Relaxed structures from a DFT study of the step SiH2Cl2(g) → SiHCl2* + H* (at neighbouring atoms of two dimers in one row (bare Ge and bare Ge)) on clean Si(001)-2×1

They can include metastable forms, forms that only their symmetry keeps from distorting, and reference structures, such as a clean host or a free molecule. Many lattices were held, and may come from another functional. Learned potentials proposed many of the starting structures, and made any amorphous part.

A slab (2 Cl, 2 Ge, 34 H and 111 Si atoms), relaxed in r2SCAN+rVV10 with the first 64 atoms held:
149
Lattice="15.3748 0 0 0 15.3748 0 0 0 22" pbc="T T F"
H 1.922 0.789 4.75
H 5.766 0.789 4.75
H 9.609 0.789 4.75
H 13.453 0.789 4.75
H 1.922 3.055 4.75
H 5.766 3.055 4.75
H 9.609 3.055 4.75
H 13.453 3.055 4.75
H 1.922 4.633 4.75
H 5.766 4.633 4.75
H 9.609 4.633 4.75
H 13.453 4.633 4.75
H 1.922 6.899 4.75
H 5.766 6.899 4.75
H 9.609 6.899 4.75
H 13.453 6.899 4.75
H 1.922 8.476 4.75
H 5.766 8.476 4.75
H 9.609 8.476 4.75
H 13.453 8.476 4.75
H 1.922 10.742 4.75
H 5.766 10.742 4.75
H 9.609 10.742 4.75
H 13.453 10.742 4.75
H 1.922 12.32 4.75
H 5.766 12.32 4.75
H 9.609 12.32 4.75
H 13.453 12.32 4.75
H 1.922 14.586 4.75
H 5.766 14.586 4.75
H 9.609 14.586 4.75
H 13.453 14.586 4.75
Si 1.922 1.922 5.718
Si 5.766 1.922 5.718
Si 9.609 1.922 5.718
Si 13.453 1.922 5.718
Si 1.922 5.766 5.718
Si 5.766 5.766 5.718
Si 9.609 5.766 5.718
Si 13.453 5.766 5.718
Si 1.922 9.609 5.718
Si 5.766 9.609 5.718
Si 9.609 9.609 5.718
Si 13.453 9.609 5.718
Si 1.922 13.453 5.718
Si 5.766 13.453 5.718
Si 9.609 13.453 5.718
Si 13.453 13.453 5.718
Si 0 1.922 7.077
Si 3.844 1.922 7.077
Si 7.687 1.922 7.077
Si 11.531 1.922 7.077
Si 0 5.766 7.077
Si 3.844 5.766 7.077
Si 7.687 5.766 7.077
Si 11.531 5.766 7.077
Si 0 9.609 7.077
Si 3.844 9.609 7.077
Si 7.687 9.609 7.077
Si 11.531 9.609 7.077
Si 0 13.453 7.077
Si 3.844 13.453 7.077
Si 7.687 13.453 7.077
Si 11.531 13.453 7.077
Si 3.896 0.004 8.421
Si 7.666 -0.001 8.43
Si 11.59 -0.001 8.43
Si 15.358 0.002 8.428
Si 3.861 3.844 8.435
Si 7.629 3.845 8.435
Si 11.544 3.841 8.437
Si 15.311 3.843 8.43
Si 3.907 7.685 8.426
Si 7.681 7.693 8.448
Si 11.591 7.69 8.438
Si 15.362 7.686 8.432
Si 3.86 11.531 8.43
Si 7.633 11.528 8.433
Si 11.553 11.529 8.432
Si 15.315 11.53 8.427
Si 1.948 0.002 9.686
Si 9.634 0.004 9.689
Si 1.89 3.845 9.687
Si 9.581 3.852 9.702
Si 1.956 7.683 9.687
Si 9.651 7.691 9.724
Si 1.893 11.529 9.685
Si 9.591 11.506 9.694
Si 5.777 0.018 9.868
Si 13.483 0.008 9.88
Si 13.425 3.844 9.886
Si 5.738 3.853 9.89
Si 5.786 7.677 9.883
Si 13.486 7.678 9.883
Si 5.739 11.525 9.879
Si 13.431 11.527 9.883
Si 1.918 1.922 11.011
Si 9.605 1.918 11.023
Si 1.922 5.764 11.017
Si 9.591 5.762 11.035
Si 1.924 9.606 11.009
Si 9.617 13.438 10.987
Si 1.918 13.453 11.005
Si 9.602 9.622 11.064
Si 5.757 1.927 11.29
Si 13.45 1.923 11.295
Si 5.779 5.766 11.309
Si 13.445 5.76 11.296
Si 5.745 9.602 11.281
Si 13.47 9.6 11.283
Si 5.72 13.469 11.252
Si 13.471 13.459 11.274
Si 3.732 1.821 12.543
Si 11.422 1.827 12.548
Si 0.103 2.029 12.546
Si 0.1 5.657 12.545
Si 7.812 5.706 12.545
Si 3.743 5.876 12.547
Si 3.733 9.5 12.545
Si 7.762 9.556 12.513
Si 0.114 9.711 12.541
Si 0.11 13.347 12.544
Si 7.753 13.478 12.454
Si 3.724 13.565 12.544
Si 11.443 13.57 12.507
Si 7.774 2.059 12.556
Si 11.422 5.87 12.552
Si 11.475 9.449 12.573
Si 0.99 0.002 13.279
Si 8.694 0.064 13.272
Si 2.853 3.852 13.28
Si 10.523 3.856 13.273
Si 0.989 7.681 13.282
Si 2.858 11.529 13.279
Si 10.768 11.507 13.307
Ge 8.377 11.54 13.7
Ge 8.425 7.654 13.808
Si 3.215 0.005 14.004
Si 0.628 3.844 14
Si 8.301 3.873 13.975
Si 3.214 7.688 14.004
Si 10.911 7.661 14.032
Si 0.629 11.529 14
Si 10.915 15.37 13.99
H 7.747 7.665 15.19
Cl 5.656 10.905 15.868
Si 7.612 11.54 15.932
H 7.63 12.853 16.609
Cl 8.72 10.231 17.045

A slab (2 Cl, 2 Ge, 34 H and 111 Si atoms), relaxed in rev-vdW-DF2 with the first 64 atoms held:
149
Lattice="15.3748 0 0 0 15.3748 0 0 0 22" pbc="T T F"
H 1.922 0.789 4.75
H 5.766 0.789 4.75
H 9.609 0.789 4.75
H 13.453 0.789 4.75
H 1.922 3.055 4.75
H 5.766 3.055 4.75
H 9.609 3.055 4.75
H 13.453 3.055 4.75
H 1.922 4.633 4.75
H 5.766 4.633 4.75
H 9.609 4.633 4.75
H 13.453 4.633 4.75
H 1.922 6.899 4.75
H 5.766 6.899 4.75
H 9.609 6.899 4.75
H 13.453 6.899 4.75
H 1.922 8.476 4.75
H 5.766 8.476 4.75
H 9.609 8.476 4.75
H 13.453 8.476 4.75
H 1.922 10.742 4.75
H 5.766 10.742 4.75
H 9.609 10.742 4.75
H 13.453 10.742 4.75
H 1.922 12.32 4.75
H 5.766 12.32 4.75
H 9.609 12.32 4.75
H 13.453 12.32 4.75
H 1.922 14.586 4.75
H 5.766 14.586 4.75
H 9.609 14.586 4.75
H 13.453 14.586 4.75
Si 1.922 1.922 5.718
Si 5.766 1.922 5.718
Si 9.609 1.922 5.718
Si 13.453 1.922 5.718
Si 1.922 5.766 5.718
Si 5.766 5.766 5.718
Si 9.609 5.766 5.718
Si 13.453 5.766 5.718
Si 1.922 9.609 5.718
Si 5.766 9.609 5.718
Si 9.609 9.609 5.718
Si 13.453 9.609 5.718
Si 1.922 13.453 5.718
Si 5.766 13.453 5.718
Si 9.609 13.453 5.718
Si 13.453 13.453 5.718
Si 0 1.922 7.077
Si 3.844 1.922 7.077
Si 7.687 1.922 7.077
Si 11.531 1.922 7.077
Si 0 5.766 7.077
Si 3.844 5.766 7.077
Si 7.687 5.766 7.077
Si 11.531 5.766 7.077
Si 0 9.609 7.077
Si 3.844 9.609 7.077
Si 7.687 9.609 7.077
Si 11.531 9.609 7.077
Si 0 13.453 7.077
Si 3.844 13.453 7.077
Si 7.687 13.453 7.077
Si 11.531 13.453 7.077
Si 3.894 0.004 8.434
Si 11.591 0 8.443
Si 15.358 0.002 8.44
Si 3.86 3.844 8.447
Si 7.628 3.844 8.449
Si 11.542 3.841 8.449
Si 15.31 3.843 8.444
Si 3.907 7.685 8.44
Si 11.592 7.69 8.449
Si 15.364 7.685 8.444
Si 3.86 11.531 8.442
Si 7.634 11.529 8.446
Si 11.553 11.53 8.443
Si 15.315 11.531 8.441
Si 7.666 15.373 8.442
Si 7.681 7.693 8.458
Si 1.946 0.002 9.712
Si 9.633 0.005 9.714
Si 1.891 3.845 9.714
Si 9.581 3.852 9.729
Si 1.955 7.683 9.713
Si 9.651 7.689 9.746
Si 1.894 11.528 9.712
Si 9.593 11.505 9.72
Si 5.777 0.019 9.885
Si 13.485 0.009 9.899
Si 13.423 3.844 9.906
Si 5.736 3.854 9.91
Si 5.787 7.677 9.903
Si 13.488 7.676 9.903
Si 5.739 11.525 9.899
Si 13.43 11.527 9.903
Si 1.917 1.923 11.049
Si 1.923 9.606 11.048
Si 9.618 13.439 11.024
Si 1.918 13.453 11.044
Si 9.606 1.917 11.061
Si 1.922 5.764 11.056
Si 9.592 5.762 11.073
Si 9.601 9.62 11.099
Si 5.756 1.927 11.318
Si 13.45 1.923 11.324
Si 5.779 5.767 11.339
Si 13.444 5.759 11.326
Si 5.742 9.601 11.309
Si 13.469 9.6 11.309
Si 5.714 13.471 11.276
Si 13.473 13.46 11.301
Si 7.745 13.486 12.492
Si 3.737 1.812 12.59
Si 11.427 1.817 12.597
Si 0.097 2.038 12.594
Si 7.768 2.071 12.601
Si 0.094 5.648 12.591
Si 7.809 5.695 12.589
Si 3.748 5.886 12.595
Si 11.426 5.879 12.6
Si 11.476 9.433 12.612
Si 3.736 9.49 12.592
Si 7.758 9.545 12.555
Si 0.107 9.72 12.588
Si 0.105 13.337 12.591
Si 3.728 13.575 12.592
Si 11.45 13.587 12.551
Si 0.992 0.002 13.327
Si 8.7 0.071 13.323
Si 2.851 3.852 13.328
Si 10.518 3.854 13.32
Si 0.99 7.681 13.33
Si 2.856 11.529 13.329
Si 10.78 11.51 13.354
Ge 8.371 11.541 13.747
Ge 8.434 7.644 13.866
Si 3.234 0.006 14.097
Si 0.609 3.844 14.093
Si 8.281 3.874 14.065
Si 3.231 7.688 14.098
Si 10.939 7.659 14.13
Si 0.609 11.528 14.093
Si 10.937 15.371 14.087
H 7.73 7.659 15.253
Cl 5.618 10.923 15.927
Si 7.594 11.566 15.991
H 7.601 12.893 16.671
Cl 8.7 10.255 17.137

A slab (2 Cl, 2 Ge, 34 H and 111 Si atoms), relaxed in PBEsol with the first 64 atoms held:
149
Lattice="15.3748 0 0 0 15.3748 0 0 0 22" pbc="T T F"
H 1.922 0.789 4.75
H 5.766 0.789 4.75
H 9.609 0.789 4.75
H 13.453 0.789 4.75
H 1.922 3.055 4.75
H 5.766 3.055 4.75
H 9.609 3.055 4.75
H 13.453 3.055 4.75
H 1.922 4.633 4.75
H 5.766 4.633 4.75
H 9.609 4.633 4.75
H 13.453 4.633 4.75
H 1.922 6.899 4.75
H 5.766 6.899 4.75
H 9.609 6.899 4.75
H 13.453 6.899 4.75
H 1.922 8.476 4.75
H 5.766 8.476 4.75
H 9.609 8.476 4.75
H 13.453 8.476 4.75
H 1.922 10.742 4.75
H 5.766 10.742 4.75
H 9.609 10.742 4.75
H 13.453 10.742 4.75
H 1.922 12.32 4.75
H 5.766 12.32 4.75
H 9.609 12.32 4.75
H 13.453 12.32 4.75
H 1.922 14.586 4.75
H 5.766 14.586 4.75
H 9.609 14.586 4.75
H 13.453 14.586 4.75
Si 1.922 1.922 5.718
Si 5.766 1.922 5.718
Si 9.609 1.922 5.718
Si 13.453 1.922 5.718
Si 1.922 5.766 5.718
Si 5.766 5.766 5.718
Si 9.609 5.766 5.718
Si 13.453 5.766 5.718
Si 1.922 9.609 5.718
Si 5.766 9.609 5.718
Si 9.609 9.609 5.718
Si 13.453 9.609 5.718
Si 1.922 13.453 5.718
Si 5.766 13.453 5.718
Si 9.609 13.453 5.718
Si 13.453 13.453 5.718
Si 0 1.922 7.077
Si 3.844 1.922 7.077
Si 7.687 1.922 7.077
Si 11.531 1.922 7.077
Si 0 5.766 7.077
Si 3.844 5.766 7.077
Si 7.687 5.766 7.077
Si 11.531 5.766 7.077
Si 0 9.609 7.077
Si 3.844 9.609 7.077
Si 7.687 9.609 7.077
Si 11.531 9.609 7.077
Si 0 13.453 7.077
Si 3.844 13.453 7.077
Si 7.687 13.453 7.077
Si 11.531 13.453 7.077
Si 3.901 0.004 8.421
Si 11.594 -0.001 8.432
Si 15.358 0.002 8.427
Si 3.862 3.844 8.435
Si 7.623 3.844 8.436
Si 11.543 3.84 8.435
Si 15.305 3.843 8.43
Si 3.914 7.685 8.427
Si 7.683 7.693 8.447
Si 11.595 7.69 8.439
Si 15.363 7.686 8.432
Si 3.86 11.53 8.43
Si 7.627 11.529 8.432
Si 11.552 11.53 8.43
Si 15.308 11.531 8.428
Si 7.667 15.373 8.429
Si 1.949 0.003 9.685
Si 9.634 0 9.691
Si 1.888 3.845 9.686
Si 9.578 3.851 9.701
Si 1.958 7.683 9.686
Si 9.653 7.693 9.726
Si 1.891 11.528 9.685
Si 9.588 11.504 9.691
Si 5.782 0.019 9.866
Si 13.487 0.008 9.879
Si 13.419 3.844 9.885
Si 5.735 3.854 9.892
Si 5.792 7.676 9.884
Si 13.49 7.677 9.883
Si 5.736 11.525 9.882
Si 13.424 11.526 9.884
Si 1.917 1.923 11.014
Si 9.606 1.916 11.026
Si 1.923 5.764 11.021
Si 9.596 5.759 11.039
Si 1.923 9.606 11.013
Si 9.615 13.433 10.993
Si 1.917 13.453 11.009
Si 9.604 9.628 11.07
Si 5.713 13.472 11.247
Si 5.758 1.926 11.286
Si 13.45 1.923 11.29
Si 5.783 5.767 11.31
Si 13.446 5.759 11.292
Si 5.744 9.599 11.28
Si 13.469 9.6 11.279
Si 13.471 13.459 11.27
Si 3.735 1.805 12.542
Si 11.426 1.808 12.548
Si 0.099 2.047 12.545
Si 0.097 5.637 12.543
Si 7.816 5.688 12.547
Si 3.747 5.894 12.545
Si 3.735 9.48 12.546
Si 7.761 9.546 12.517
Si 0.109 9.728 12.541
Si 0.107 13.329 12.542
Si 7.744 13.478 12.453
Si 3.724 13.588 12.546
Si 11.445 13.594 12.506
Si 7.77 2.081 12.555
Si 11.429 5.882 12.555
Si 11.477 9.428 12.572
Si 1.001 0.004 13.23
Si 8.714 0.075 13.226
Si 2.841 3.853 13.232
Si 10.509 3.853 13.223
Si 0.999 7.679 13.234
Si 2.848 11.531 13.234
Si 10.754 11.506 13.246
Ge 8.376 11.536 13.701
Ge 8.444 7.641 13.8
Si 3.21 0.01 14.032
Si 0.631 3.843 14.028
Si 8.304 3.874 14.005
Si 3.208 7.686 14.03
Si 0.634 11.529 14.022
Si 10.918 15.371 14.024
Si 10.917 7.657 14.061
H 7.771 7.661 15.194
Cl 5.698 10.987 15.976
Si 7.673 11.579 15.962
H 7.736 12.918 16.621
Cl 8.783 10.27 17.085
